Relaxed structures: amorphous Ta40Ba31Ti17Ge12 oxide

A learned potential made each cell by melting and quenching, and DFT then relaxed it at 0 K.

A cell of the glass, with its volume free (Ba11Ge4O66Ta14Ti6), relaxed in r2SCAN+rVV10:
101
Lattice="11.4298 0 0 0 11.4298 0 0 0 11.4298" pbc="T T T"
O 9.179 6.865 0.021
O 4.065 6.432 0.203
Ta 1.527 10.069 0.164
O 1.248 6.336 0.394
Ta 8.291 5.114 0.456
O 7.083 3.554 0.572
Ba 9.024 9.607 0.963
O 9.564 3.844 1.199
O 3.011 3.921 1.219
Ba 0.463 2.102 1.319
O 5.965 8.436 1.34
O 0.111 10.823 1.431
O 2.753 9.739 1.519
O 8.964 0.978 1.627
Ti 8.203 2.47 1.925
O 2.881 0.942 2.083
O 8.02 5.854 2.225
Ba 10.865 6.087 2.259
Ba 5.337 4.504 2.47
O 6.384 1.891 2.572
O 5.419 10.884 2.71
O 0.761 4.067 2.99
Ta 3.3 10.883 3.076
O 10.971 8.588 3.179
Ti 11.4 10.581 3.197
Ta 5.795 8.955 3.253
O 7.845 8.404 3.419
O 3.957 8.943 3.614
O 11.263 0.934 3.678
O 8.84 2.749 3.652
O 5.725 7.024 3.695
O 9.585 10.516 3.735
Ge 7.622 6.537 3.861
O 1.669 10.462 4.045
Ta 5.833 0.955 4.148
O 3.458 5.485 4.075
Ti 9.433 1.098 4.27
Ta 1.918 4.365 4.391
Ti 9.614 8.708 4.513
O 4.013 0.43 4.568
O 7.008 5.069 4.592
O 9.311 6.817 4.573
Ba 1.786 7.859 4.587
O 7.592 0.364 4.699
O 5.327 2.757 4.706
O 6.161 9.658 5.033
O 0.927 5.496 5.433
Ti 4.814 6.352 5.387
O 2.185 2.93 5.496
O 11.183 9.141 5.722
O 9.861 1.531 5.865
Ba 9.242 4.248 6.033
O 8.768 9.522 6.125
Ba 0.984 0.807 6.174
O 6.376 7.016 6.237
O 3.679 7.394 6.17
Ti 7.255 10.522 6.202
O 5.873 0.558 6.343
Ge 5.534 3.415 6.307
O 4.6 4.887 6.521
O 7.073 3.496 7.01
O 3.122 0.042 7.478
Ta 10.555 9.126 7.545
Ge 4.646 0.802 7.581
O 4.525 2.561 7.585
O 9.723 7.442 7.572
Ba 2.262 4.333 7.823
O 6.363 9.221 7.803
Ge 6.365 7.404 7.894
O 11.167 3.535 8.015
O 10.571 11.119 8.008
O 7.813 11.162 8.022
Ba 3.375 9.025 8.185
O 0.716 8.573 8.356
O 7.644 6.396 8.586
O 8.827 2.306 8.696
O 5.412 0.316 9.146
Ta 9.269 0.597 9.102
O 5.126 7.1 9.107
Ba 6.331 4.036 9.346
O 9.513 9.152 9.358
O 2.279 6.25 9.466
Ta 9.09 7.306 9.503
Ta 6.696 10.237 9.502
O 10.845 6.472 9.577
Ta 10.56 3.407 9.714
O 3.678 3.915 10.05
O 9.037 4.591 10.093
Ta 0.949 7.385 10.215
O 7.325 8.45 10.244
O 10.568 1.537 10.312
O 5.146 9.503 10.418
O 2.38 8.78 10.452
O 8.028 11.262 10.492
O 0.735 3.913 10.6
O 1.927 0.232 10.799
Ta 5.517 7.6 11.093
Ta 2.721 5.051 11.22
O 6.633 6.04 11.231
O 0.013 8.795 11.287
Ba 4.089 1.544 11.358

A cell of the glass, with its volume free (Ba11Ge4O66Ta14Ti6), relaxed in r2SCAN+rVV10:
101
Lattice="11.5576 0 0 0 11.5576 0 0 0 11.5576" pbc="T T T"
Ti 4.011 10.404 0.03
Ge 1.243 4.332 0.06
O 4.15 6.461 0.27
O 7.88 1.186 0.46
O 2.764 3.377 0.469
O 5.418 9.103 0.634
Ba 10.558 1.172 0.729
Ba 9.142 5.92 0.718
Ti 5.391 5.167 0.872
O 10.855 8.172 0.936
O 4.9 2.129 1.123
O 7.09 4.072 1.208
O 6.538 6.64 1.324
O 0.862 5.189 1.516
Ba 1.992 7.535 1.671
O 0.596 10.425 1.682
O 3.499 10.818 1.844
O 1.951 1.635 2.159
O 9.601 10.694 2.158
O 4.564 4.528 2.342
Ge 10.727 9.324 2.284
Ta 3.489 2.783 2.432
Ta 5.912 8.126 2.378
Ti 1.902 11.362 2.487
O 6.61 9.901 2.727
O 4.263 7.995 3.124
O 9.027 5.706 3.236
O 9.78 2.787 3.318
O 9.183 8.613 3.308
O 8.02 0.685 3.416
O 0.236 8.569 3.504
Ta 8.256 10.365 3.621
O 4.375 1.715 3.768
Ba 7.206 3.821 3.778
O 11.461 0.8 3.883
Ba 0.175 4.368 3.948
O 6.831 7.462 3.93
O 2.732 3.608 3.992
O 2.035 10.842 4.222
Ta 9.454 1.43 4.536
Ta 8.623 6.892 4.609
Ba 4.694 10.759 4.572
O 1.83 6.705 4.678
O 10.615 6.529 5.131
O 9.513 10.926 5.105
Ta 0.451 7.733 5.23
Ba 4.335 6.262 5.346
O 7.118 10.213 5.302
Ta 0.706 0.158 5.429
Ta 3.823 2.6 5.537
O 8.23 2.255 5.611
O 5.237 3.81 5.592
O 7.827 5.697 5.721
O 2.113 1.244 5.902
O 0.431 9.728 5.868
O 8.943 8.354 6.112
O 10.769 1.563 6.169
O 4.728 1.319 6.552
Ti 8.323 9.988 6.623
O 2.777 3.663 6.763
O 4.315 9.657 6.925
O 5.72 7.172 7.221
O 0.624 7.698 7.223
Ba 6.805 2.782 7.594
O 0.228 11.406 7.596
Ge 0.236 9.51 7.669
O 8.815 11.55 7.718
Ge 10.307 0.887 7.785
O 2.459 6.061 7.792
O 8.999 4.109 7.926
O 7.13 9.495 8
Ta 5.335 8.702 8.135
O 0.285 3.939 8.204
Ba 8.336 6.764 8.218
Ba 3.166 0.094 8.278
Ta 2.072 4.339 8.413
O 1.781 9.479 8.514
O 10.335 9.128 8.551
Ti 1.903 7.595 8.828
O 10.348 1.8 9.227
O 3.73 7.822 9.154
O 3.147 2.906 9.298
Ta 10.166 3.889 9.307
O 10.147 5.631 9.901
O 6.172 7.64 9.879
O 4.926 10.052 9.855
O 5.857 1.768 10.099
O 0.678 7.708 10.146
O 1.895 5.173 10.203
O 8.464 3.429 10.451
Ba 7.542 10.471 10.517
O 8.862 8.132 10.623
Ta 10.581 8.756 10.565
Ti 4.702 7.883 10.81
O 3.41 0.584 10.887
Ta 4.108 2.349 10.866
O 5.348 4.064 10.919
O 10.365 10.526 10.893
O 11.418 3.399 11.104
O 2.96 9.072 11.33
Ta 7.065 2.7 11.43

A cell of the glass, with its volume free (Ba11Ge4O66Ta14Ti6), relaxed in r2SCAN+rVV10:
101
Lattice="11.5447 0 0 0 11.5447 0 0 0 11.5447" pbc="T T T"
O 7.024 0.784 0.076
O 9.393 8.619 0.461
O 9.546 3.002 0.683
O 0.593 1.764 0.809
O 2.841 2.697 0.827
O 0.668 4.338 0.823
Ge 1.896 5.584 0.763
Ba 2.801 11.372 1.081
O 1.226 7.154 1.358
Ta 4.548 3.17 1.518
O 3.406 5.291 1.591
O 5.66 10.378 1.66
O 5.023 1.41 1.926
Ta 6.767 0.215 1.978
Ge 9.444 9.282 2.033
O 8.608 10.917 1.975
O 6.85 6.936 2.149
Ba 4.57 8.031 2.097
Ta 1.441 2.815 2.277
O 5.87 4.327 2.264
O 7.554 2.184 2.438
O 8.44 4.896 2.435
O 11.169 9.451 2.481
Ta 9.194 3.204 2.574
O 11.107 3.006 2.998
Ta 1.093 8.199 3.007
O 1.639 1.228 3.204
O 3.432 3.302 3.242
O 2.309 9.572 3.207
Ta 6.756 5.59 3.38
O 1.382 4.537 3.476
O 8.708 8.599 3.453
O 2.52 6.98 3.813
O 6.566 0.353 3.943
Ta 3.224 5.181 4.045
O 4.973 6.001 3.997
Ba 10.759 0.276 4.164
O 9.095 2.278 4.326
O 11.529 7.51 4.328
O 5.859 9.04 4.288
Ti 7.149 2.044 4.486
Ba 3.793 0.917 4.642
O 9.901 4.997 4.551
Ti 0.041 4.324 4.815
O 5.558 2.652 4.875
O 7.405 4.328 4.938
Ta 7.506 8.702 4.91
O 7.366 6.75 4.99
O 8.255 10.443 5.448
Ti 8.658 5.474 5.711
O 3.298 4.836 5.809
O 10.993 9.466 5.926
O 0.164 3.047 5.952
O 0.603 5.691 5.984
Ta 11.427 7.466 6.285
Ba 3.884 8.557 6.28
O 7.493 1.475 6.396
O 9.432 7.212 6.366
O 11.321 0.433 6.701
O 2.442 10.927 6.732
Ta 7.038 11.219 6.716
O 6.716 8.974 6.826
O 5.132 11.349 6.771
O 1.393 8.396 6.999
Ta 0.617 10.401 7.091
O 3.473 1.97 7.171
Ba 5.692 3.69 7.196
O 8.908 4.834 7.436
Ba 9.77 2.29 7.828
Ba 1.723 4.049 7.899
Ta 3.649 0.417 8.144
O 11.176 6.781 8.197
O 7.743 10.881 8.368
Ta 9.31 6.452 8.54
O 7.303 6.819 8.497
Ti 7.422 8.638 8.547
O 3.751 7.396 8.773
O 4.026 10.013 8.757
O 9.171 8.47 8.945
O 0.054 10.253 8.906
O 4.106 4.535 9.012
O 2.089 0.596 9.347
O 7.384 2.656 9.318
O 4.949 1.078 9.384
O 11.38 3.59 9.664
Ge 3.844 5.964 9.875
Ta 4.533 8.726 10.006
O 6.421 9.071 10.046
O 10.788 1.119 10.143
Ge 0.587 11.537 10.089
O 9.497 5.9 10.24
Ti 6.245 1.942 10.396
O 2.185 5.967 10.593
Ba 0.071 8.033 10.594
Ba 8.924 10.834 10.697
O 4.98 6.811 10.93
Ti 11.15 2.897 11.253
O 5.489 3.33 11.372
O 3.53 9.166 11.446
O 0.715 10.498 11.444
Ba 7.325 5.478 11.507

A cell of the glass, with its volume free (Ba10Ge4O65Ta14Ti6), relaxed in r2SCAN+rVV10:
99
Lattice="11.5114 0 0 0 11.5114 0 0 0 11.5114" pbc="T T T"
O 11.364 8.088 0.051
O 10.772 1.61 0.208
Ti 6.679 10.717 0.542
O 3.549 7.471 0.644
O 8.579 10.138 0.621
Ta 9.612 8.566 0.886
O 2.089 9.653 0.854
O 8.171 4.741 0.975
Ta 0.07 3.763 1.075
O 3.548 3.804 1.059
Ti 4.037 9.232 1.057
Ba 5.876 6.214 1.207
O 5.836 9.034 1.393
O 0.957 5.213 1.602
O 6.615 0.39 1.747
O 8.741 7.143 1.819
O 1.053 2.365 2.047
O 10.648 9.279 2.214
Ti 2.77 2.822 2.363
O 10.185 3.823 2.403
O 3.609 1.201 2.529
Ba 10.114 0.345 2.599
Ta 9.058 5.363 2.637
Ba 1.287 7.615 2.721
O 3.574 9.568 2.805
Ti 2.899 11.217 3.323
O 3.964 6.522 3.573
O 1.142 11.277 3.677
O 7.701 4.972 3.752
O 2.969 3.721 3.895
O 10.248 6.317 3.888
Ba 5.846 1.597 4.141
O 8.362 1.189 4.221
Ge 3.949 5.088 4.513
Ba 5.298 8.748 4.631
O 5.47 4.19 4.711
O 10.176 10.137 4.813
O 3.902 11.29 4.793
O 1.221 8.949 5.134
O 10.82 1.403 5.261
Ti 0.461 10.49 5.276
O 6.312 6.648 5.598
Ge 10.189 6.307 5.672
Ta 6.96 4.99 5.784
O 7.455 9.493 5.779
Ta 8.903 1.683 5.917
O 3.232 5.175 6.129
O 8.849 5.25 6.119
O 7.47 2.903 6.152
O 0.183 5.835 6.312
O 1.781 0.208 6.381
Ta 9.122 9.776 6.382
O 3.946 2.092 6.473
O 9.671 7.827 6.499
O 1.239 2.935 6.741
O 5.618 0.181 6.835
Ta 3.783 11.423 6.82
O 8.45 0.17 6.905
Ti 2.958 3.477 6.876
O 3.86 9.572 6.918
Ta 0.202 1.315 6.974
O 11.055 10.897 7.05
Ba 1.848 7.636 7.17
O 10.071 2.241 7.521
O 6.103 4.787 7.593
O 7.247 7.278 8.27
O 8.939 9.434 8.336
Ba 6.119 2.228 8.429
O 4.021 6.712 8.42
Ba 6.136 9.664 8.508
Ba 0.094 4.585 8.644
O 3.104 3.602 8.7
O 3.732 0.151 8.842
O 11.17 7.407 8.772
Ta 9.363 7.517 8.804
Ta 5.919 6.201 8.932
O 0.548 1.417 8.957
O 9.211 5.526 9.041
Ba 9.233 0.283 9.625
O 2.187 8.475 9.867
O 8.24 2.837 9.989
O 6.924 5.404 10.328
O 2.119 5.556 10.34
Ta 3.385 6.992 10.254
O 5.314 7.646 10.261
O 6.823 11.44 10.332
Ge 3.95 0.522 10.54
O 4.548 5.213 10.514
O 0.233 10.731 10.546
O 4.438 2.214 10.573
Ta 3.23 3.849 10.625
Ta 8.612 4.497 10.587
O 8.958 7.862 10.586
Ta 0.766 1.127 10.765
O 1.384 3.099 10.975
Ge 1.053 9.241 11.04
O 10.489 4.408 11.125
O 2.451 0.653 11.449
O 4.631 10.66 11.406

A cell of the glass, with its volume free (Ba11Ge5O68Ta14Ti6), relaxed in r2SCAN+rVV10:
104
Lattice="11.603 0 0 0 11.603 0 0 0 11.603" pbc="T T T"
O 10.865 6.776 0.139
Ta 9.597 8.632 0.06
O 4.057 4.425 0.153
Ta 7.098 6.777 0.286
O 3.354 7.3 0.403
Ti 7.45 0.21 0.517
Ge 10.85 5.106 0.699
O 3.829 10.096 0.692
O 10.094 2.52 0.942
Ti 2.335 11.274 0.885
O 6.954 2.023 1.069
O 6.924 5.119 1.142
O 5.966 8.092 1.126
Ge 4.321 8.563 1.247
O 8.454 7.522 1.381
O 10.662 9.231 1.414
O 0.842 4.773 1.481
Ta 8.4 3.319 1.623
Ba 10.665 0.161 1.708
Ba 1.073 7.795 1.734
O 1.574 1.205 1.765
O 9.596 4.909 1.903
O 7.959 11.102 2.202
Ba 4.955 3.937 2.635
O 1.448 10.313 2.61
O 3.815 8.514 2.932
O 8.882 2.008 3.006
O 2.389 3.295 3.068
Ge 1.319 4.763 3.261
O 2.767 5.876 3.326
O 3.676 0.549 3.438
O 7.482 3.943 3.38
Ta 2.059 1.503 3.645
O 0.087 6.067 3.662
Ba 8.055 6.532 3.691
O 5.836 10.438 3.791
Ge 7.567 10.701 3.838
O 0.353 0.757 4.157
O 5.334 6.367 4.327
O 10.494 10.482 4.328
O 5.89 2.042 4.439
Ta 3.723 7.186 4.387
Ta 0.831 10.172 4.357
O 1.661 8.37 4.499
Ta 7.696 2.383 4.567
O 8.148 9.232 4.647
Ta 4.256 10.754 4.752
O 8.042 0.403 4.891
O 0.661 4.087 4.859
O 10.179 7.407 5.118
O 2.294 10.954 5.22
O 2.376 2.113 5.511
O 9.34 4.954 5.506
Ta 11.082 5.6 5.464
Ti 10.369 0.635 5.572
O 9.542 2.265 5.623
O 4.2 8.938 5.553
Ta 9.697 9.116 5.872
O 2.94 6.692 6.078
O 0.091 9.355 6.203
O 7.389 3.215 6.392
Ti 1.457 8.019 6.388
O 4.708 11.332 6.403
O 0.035 1.231 6.701
O 9.697 10.964 6.744
Ba 4.729 2.453 6.813
Ta 1.212 2.877 6.867
O 0.365 6.607 6.878
O 11.141 4.059 7.111
Ta 9.123 3.638 7.186
O 2.438 4.368 7.161
O 8.986 8.42 7.411
O 2.246 8.981 7.615
Ta 4.363 9.379 7.621
Ti 3.503 5.738 7.834
O 5.013 4.881 7.937
O 6.153 9.495 7.968
Ba 6.865 6.928 8.091
O 4.358 7.553 8.063
O 8.634 5.073 8.214
O 1.86 2.12 8.39
O 9.253 2.437 8.662
Ba 0.857 11.087 8.87
Ba 8.309 10.625 8.951
Ba 10.625 6.539 9.131
O 3.754 10.511 9.055
O 5.122 1.464 9.187
O 2.834 5.785 9.619
O 10.464 9.012 10.027
Ti 4.545 0.151 10.189
Ba 6.209 3.521 10.267
O 11.413 1.428 10.383
O 8.229 7.232 10.436
O 5.62 6.382 10.529
Ta 9.889 2.456 10.564
O 11.016 4.224 10.744
O 8.651 0.949 10.907
Ba 1.863 3.025 11.022
Ge 3.948 5.972 10.973
O 6.082 11.291 11.102
O 8.444 3.725 11.219
O 3.26 0.857 11.26
O 8.399 10.068 11.523
O 1.139 10.632 11.494

A cell of the glass, with its volume free (Ba11Ge4O66Ta14Ti6), relaxed in r2SCAN+rVV10:
101
Lattice="11.5021 0 0 0 11.5021 0 0 0 11.5021" pbc="T T T"
O 10.122 8.775 0.011
O 9.551 1.398 0.16
Ti 7.103 5.99 0.177
O 2.672 6.316 0.154
Ti 1.781 9.292 0.151
O 10.092 4.219 0.313
Ta 4.557 10.571 0.476
O 2.11 1.655 0.583
O 8.115 10.58 0.748
Ta 8.733 2.864 0.824
O 7.74 7.725 0.822
O 7.573 4.698 1.225
Ge 5.539 2.18 1.368
Ba 2.178 4.004 1.363
O 0.994 8.38 1.352
O 5.683 9.264 1.407
O 5.36 6.513 1.465
O 2.959 10.202 1.481
O 4.912 0.558 1.667
Ba 10.42 10.947 1.681
O 7.202 2.078 1.868
Ba 10.353 6.837 1.852
O 4.698 3.365 2.368
Ti 6.679 8.03 2.46
O 9.662 2.764 2.589
O 0.308 4.888 2.804
Ti 5.214 5.103 2.88
O 7.916 6.72 2.941
Ba 3.076 7.934 2.942
Ti 10.911 3.63 3.616
O 3.688 5.442 3.616
O 7.37 9.257 3.632
Ba 2.973 0.359 3.808
O 1.421 9.73 3.84
O 0.912 2.436 3.911
O 5.623 7.402 3.955
O 10.27 8.592 3.983
O 6.509 4.649 4.081
O 9.182 11.25 4.154
O 9.576 5.133 4.284
Ba 7.971 1.958 4.537
Ta 7.929 5.873 4.63
O 4.549 9.912 4.645
O 1.153 7.132 5.014
Ta 8.907 9.651 4.979
Ta 0.458 8.831 5.074
Ta 5.917 8.89 5.245
O 10.556 3.093 5.429
O 8.113 7.557 5.545
O 1.019 0.25 5.641
Ta 0.722 2.149 5.864
O 2.7 2.337 6.045
O 7.321 9.992 6.098
O 10.421 9.808 6.21
Ba 3.292 5.648 6.292
O 7.606 5.038 6.411
O 5.025 3.484 6.556
Ba 10.72 5.579 6.703
O 5.178 7.966 6.69
O 1.371 9.357 6.736
O 4.346 0.343 7.128
O 7.692 2.3 7.057
O 0.953 3.66 7.186
Ge 6.695 3.694 7.205
O 11.139 1.265 7.362
Ta 0.374 10.93 7.4
Ta 3.953 2.03 7.557
O 1.35 6.275 8.018
Ba 7.373 7.17 8.15
O 9.98 7.365 8.436
Ba 3.739 9.623 8.362
O 1.717 11.249 8.607
O 6.531 4.584 8.713
O 10.707 10.323 8.84
O 5.357 2.326 8.855
O 2.548 2.209 8.952
Ti 0.739 3.252 8.973
O 10.429 4.117 8.96
Ba 9.009 1.141 9.076
O 3.591 6.655 9.268
O 8.437 9.22 9.598
Ta 10.469 8.631 9.714
Ta 1.595 6.412 9.806
O 0.208 1.819 9.955
O 1.121 8.38 9.955
Ge 5.994 3.478 10.077
O 1.447 4.482 10.127
Ge 10.014 5.128 10.323
O 8.433 5.908 10.373
Ta 1.822 0.841 10.49
O 6.097 7.651 10.472
O 5.909 10.384 10.538
O 3.511 11.328 10.527
O 7.621 2.953 10.65
O 11.197 6.432 10.568
O 5.489 5.115 10.887
Ta 4.408 6.864 10.968
O 3.692 8.705 11.152
Ta 7.403 9.34 11.174
O 4.99 2.59 11.294
O 0.843 10.846 11.269
